Relaxed structures: Pm-3m PrMg(110) on Pm-3m SrTiO3(110)

3 cells of PrMg(110) on 3 of SrTiO3(110), with [1-11] along [1-11]; the film is strained by −0.2% and −0.2% in the plane and +0.2% along its normal. The learned potential PET-MAD placed the film on the substrate, for up to three pairs of terminations. DFT then relaxed up to 6 Å on each side of the interface, with the rest of the substrate held and the rest of the film rigid, and the same atoms of each slab alone.

The interface (15 Mg, 63 O, 15 Pr, 21 Sr and 21 Ti atoms), relaxed in r2SCAN+rVV10:
135
Lattice="3.902 5.5182 0 -7.804 5.5182 0 0 0 44.8" pbc="T T F"
O -5.85 4.438 6.536
O -1.948 4.438 6.536
O 1.954 4.438 6.536
O 0.002 2.602 7.442
O -3.9 8.12 7.442
O 0.002 8.12 7.442
Sr 0.002 0.075 7.618
Ti -1.95 3.034 7.565
Ti 1.952 3.034 7.565
Sr -3.901 5.593 7.618
Sr 0.001 5.593 7.618
Ti -1.95 8.552 7.565
O -5.852 6.721 8.855
O -1.95 6.721 8.855
O 1.952 6.721 8.855
O -1.952 3.964 9.115
O 1.951 3.964 9.115
O -1.952 9.482 9.115
O -3.902 5.501 10.35
O 0 5.502 10.35
Ti -5.851 5.583 10.342
Ti -1.949 5.583 10.342
Ti 1.953 5.583 10.342
O -3.902 11.02 10.35
Sr -3.901 2.793 10.388
Sr 0.001 2.793 10.388
Sr -3.901 8.312 10.388
O -1.951 1.38 11.735
O -5.853 4.139 11.735
O -1.951 4.139 11.735
O 1.951 4.139 11.735
O -5.853 6.898 11.735
O -1.951 6.898 11.735
Sr 0 0 13.114
O -3.902 2.759 13.114
Ti -1.951 2.759 13.114
O 0 2.759 13.114
Ti 1.951 2.759 13.114
Sr -3.902 5.518 13.114
Sr 0 5.518 13.114
O -3.902 8.277 13.114
Ti -1.951 8.277 13.114
O -1.951 1.38 14.494
O -5.853 4.139 14.494
O -1.951 4.139 14.494
O 1.951 4.139 14.494
O -5.853 6.898 14.494
O -1.951 6.898 14.494
O 0 0 15.873
Sr -3.902 2.759 15.873
Sr 0 2.759 15.873
Ti -5.853 5.518 15.873
O -3.902 5.518 15.873
Ti -1.951 5.518 15.873
O 0 5.518 15.873
Ti 1.951 5.518 15.873
Sr -3.902 8.277 15.873
O -1.951 1.38 17.253
O -5.853 4.139 17.253
O -1.951 4.139 17.253
O 1.951 4.139 17.253
O -5.853 6.898 17.253
O -1.951 6.898 17.253
Sr 0 0 18.633
O -3.902 2.759 18.633
Ti -1.951 2.759 18.633
O 0 2.759 18.633
Ti 1.951 2.759 18.633
Sr -3.902 5.518 18.633
Sr 0 5.518 18.633
O -3.902 8.277 18.633
Ti -1.951 8.277 18.633
O -1.956 4.155 20.032
O -1.955 1.433 20.109
O -5.858 4.144 20.076
O 1.96 4.161 20.051
O -5.85 6.936 20.103
O -1.951 6.94 20.095
Sr 0.003 2.761 21.322
Ti -1.951 5.497 21.339
Sr -3.916 8.287 21.312
Sr -0.001 8.274 21.3
Ti -5.84 5.518 21.396
O -3.887 5.523 21.436
O -0.015 5.517 21.421
Ti 1.931 5.525 21.377
O -0.002 0.034 21.475
O -1.947 4.085 22.809
O 1.902 4.101 22.82
O -5.805 4.129 22.902
O -5.756 6.834 22.951
O -1.931 6.837 22.958
O 1.834 6.819 22.979
Sr -0.029 5.424 24.042
Sr -3.864 5.475 24.018
Sr 3.867 5.532 23.973
Ti 1.936 2.78 24.135
Ti -1.946 8.221 24.148
O -0.001 2.59 24.233
Ti -1.991 2.787 24.161
O -3.889 8.405 24.356
O -3.914 2.831 24.509
O -1.708 4.122 25.589
O 1.817 4.027 25.698
O -2.019 7.276 25.875
Mg -0.27 8.21 26.663
Pr -0.035 2.697 26.764
Pr -3.902 8.649 26.811
Mg 1.726 5.564 27.021
Mg -5.667 5.742 27.092
Pr -2.143 5.503 27.375
Mg 3.794 5.551 29.563
Pr 0.523 6.421 29.897
Pr 1.886 2.742 30.031
Mg -1.385 3.561 29.982
Pr -4.694 4.498 29.953
Mg -2.752 7.358 30.026
Pr -0.761 1.803 32.696
Mg 1.189 4.562 32.696
Pr -2.062 5.482 32.696
Mg -5.314 6.402 32.696
Mg -0.111 8.241 32.696
Pr -3.363 9.161 32.696
Pr 1.841 2.723 35.504
Mg -1.407 3.642 35.531
Pr -4.662 4.562 35.504
Mg 3.795 5.481 35.531
Pr 0.541 6.402 35.504
Mg -2.708 7.32 35.531
Mg 1.187 4.561 38.228
Mg -5.316 6.4 38.228
Mg -0.113 8.239 38.228
Pr -0.765 1.799 38.257
Pr -2.065 5.478 38.257
Pr -3.366 9.157 38.257

The strained slab of Pm-3m PrMg(110) alone (15 Mg and 15 Pr atoms), relaxed in r2SCAN+rVV10:
30
Lattice="3.902 5.5182 0 -7.804 5.5182 0 0 0 25.6" pbc="T T F"
Mg 1.109 4.532 7.336
Mg -5.393 6.376 7.334
Mg -0.192 8.214 7.332
Pr -0.843 1.773 7.388
Pr -2.143 5.454 7.387
Pr -3.443 9.135 7.388
Pr 1.75 2.691 10.063
Mg -1.5 3.614 10.051
Pr -4.752 4.532 10.062
Mg 3.701 5.45 10.052
Pr 0.452 6.373 10.062
Mg -2.802 7.291 10.051
Pr -0.847 1.774 12.807
Mg 1.104 4.533 12.807
Pr -2.148 5.453 12.807
Mg -5.399 6.372 12.807
Mg -0.197 8.212 12.807
Pr -3.449 9.132 12.807
Pr 1.756 2.694 15.616
Mg -1.493 3.613 15.643
Pr -4.748 4.533 15.616
Mg 3.71 5.452 15.643
Pr 0.455 6.373 15.616
Mg -2.794 7.291 15.643
Mg 1.102 4.532 18.34
Mg -5.402 6.371 18.34
Mg -0.199 8.21 18.34
Pr -0.85 1.77 18.369
Pr -2.151 5.449 18.369
Pr -3.452 9.128 18.369
